Relaxed structures: Im-3m Cs(110) on Immm Nb3B4(001)

3 cells of Cs(110) on 8 of Nb3B4(001), with [001] along [100]; the film is strained by +2.0% and +0.9% in the plane and −0.4% along its normal. The learned potential PET-MAD placed the film on the substrate, for up to three pairs of terminations. DFT then relaxed up to 6 Å on each side of the interface, with the rest of the substrate held and the rest of the film rigid, and the same atoms of each slab alone.

The interface (B64Cs9Nb48), relaxed in r2SCAN+rVV10:
121
Lattice="-6.2822 0 0 -3.1411 -13.1929 0 0 0 38.4" pbc="T T F"
Nb -6.284 -11.545 7.353
Nb -3.143 -11.545 7.353
Nb -6.284 -8.246 7.353
Nb -3.143 -8.246 7.353
Nb -6.284 -4.948 7.353
Nb -3.143 -4.948 7.353
Nb -6.284 -1.65 7.353
Nb -3.143 -1.65 7.353
B -7.854 -9.899 8.058
B -4.713 -9.899 8.058
B -4.713 -6.6 8.058
B -1.572 -6.6 8.058
B -4.713 -3.302 8.058
B -1.572 -3.302 8.058
B -4.713 -0.004 8.058
B -1.572 -0.004 8.058
B -6.284 -9.896 8.999
B -3.143 -9.896 8.999
B -6.285 -6.598 8.999
B -3.143 -6.598 8.999
B -6.284 -3.3 8.999
B -3.143 -3.3 8.999
B -3.143 -0.002 8.999
B -0.002 -0.002 8.999
Nb -7.856 -11.545 9.901
Nb -4.715 -11.545 9.901
Nb -7.856 -8.247 9.901
Nb -4.715 -8.247 9.901
Nb -4.715 -4.949 9.901
Nb -1.573 -4.949 9.901
Nb -4.714 -1.65 9.901
Nb -1.573 -1.65 9.901
B -6.285 -9.896 10.801
B -3.144 -9.896 10.801
B -6.285 -6.597 10.801
B -3.144 -6.597 10.801
B -6.285 -3.299 10.801
B -3.144 -3.299 10.801
B -3.144 -0.001 10.801
B -0.003 -0.001 10.801
B -7.854 -9.894 11.754
B -4.713 -9.894 11.754
B -4.713 -6.596 11.754
B -1.572 -6.596 11.754
B -4.713 -3.298 11.754
B -1.572 -3.298 11.754
B -4.713 0 11.754
B -1.572 0 11.754
Nb -6.282 -11.544 12.487
Nb -3.141 -11.544 12.487
Nb -6.282 -8.245 12.487
Nb -3.141 -8.245 12.487
Nb -6.282 -4.947 12.487
Nb -3.141 -4.947 12.487
Nb -6.282 -1.649 12.487
Nb -3.141 -1.649 12.487
Nb -7.853 -9.895 14.315
Nb -4.712 -9.895 14.315
Nb -4.712 -6.596 14.315
Nb -1.571 -6.596 14.315
Nb -4.712 -3.298 14.315
Nb -1.571 -3.298 14.315
Nb -4.712 0 14.315
Nb -1.571 0 14.315
B -6.282 -11.544 15.06
B -3.141 -11.544 15.06
B -6.282 -8.244 15.062
B -3.141 -8.244 15.062
B -6.283 -4.947 15.069
B -3.14 -4.947 15.069
B -6.282 -1.651 15.063
B -3.141 -1.651 15.063
B -7.853 -11.545 16.015
B -4.712 -11.543 16.015
B -7.853 -8.244 16.015
B -4.712 -8.245 16.018
B -4.712 -4.947 16.022
B -1.57 -4.947 16.027
B -1.57 -1.651 16.017
B -4.712 -1.65 16.02
Nb -6.28 -9.896 16.918
Nb -3.143 -9.896 16.919
Nb -6.283 -6.594 16.926
Nb -3.14 -6.594 16.926
Nb -6.283 -3.3 16.929
Nb -3.141 -3.3 16.929
Nb -6.28 0 16.919
Nb -3.143 0 16.918
B -7.853 -8.246 17.85
B -7.852 -11.55 17.857
B -4.712 -11.541 17.856
B -4.711 -8.252 17.858
B -4.712 -4.947 17.872
B -1.57 -4.949 17.89
B -4.712 -1.643 17.865
B -1.57 -1.647 17.853
B -6.282 -11.545 18.757
B -3.141 -11.545 18.757
B -6.283 -8.253 18.757
B -3.139 -8.254 18.757
B -6.28 -4.95 18.787
B -3.143 -4.949 18.786
B -6.284 -1.64 18.765
B -3.139 -1.64 18.763
Nb -7.851 -13.188 19.512
Nb -4.713 -13.185 19.461
Nb -7.852 -9.898 19.455
Nb -4.712 -9.897 19.507
Nb -7.854 -6.623 19.509
Nb -4.71 -6.619 19.476
Nb -4.711 -3.28 19.487
Nb -1.571 -3.279 19.504
Cs -4.723 -5.13 22.922
Cs -7.846 -9.451 22.986
Cs -1.579 -0.885 22.989
Cs -4.732 -10.23 27.304
Cs -1.591 -5.832 27.304
Cs -4.732 -1.435 27.304
Cs -7.872 -10.231 31.637
Cs -4.731 -5.834 31.637
Cs -1.59 -1.436 31.637

The strained slab of Im-3m Cs(110) alone (Cs9), relaxed in r2SCAN+rVV10:
9
Lattice="-6.2822 0 0 -3.1411 -13.1929 0 0 0 22.4" pbc="T T F"
Cs -7.849 -10.306 6.843
Cs -4.695 -5.905 6.856
Cs -1.57 -1.504 6.852
Cs -4.729 -10.405 11.224
Cs -1.588 -6.008 11.224
Cs -4.729 -1.61 11.224
Cs -7.869 -10.406 15.557
Cs -4.728 -6.009 15.557
Cs -1.587 -1.611 15.557
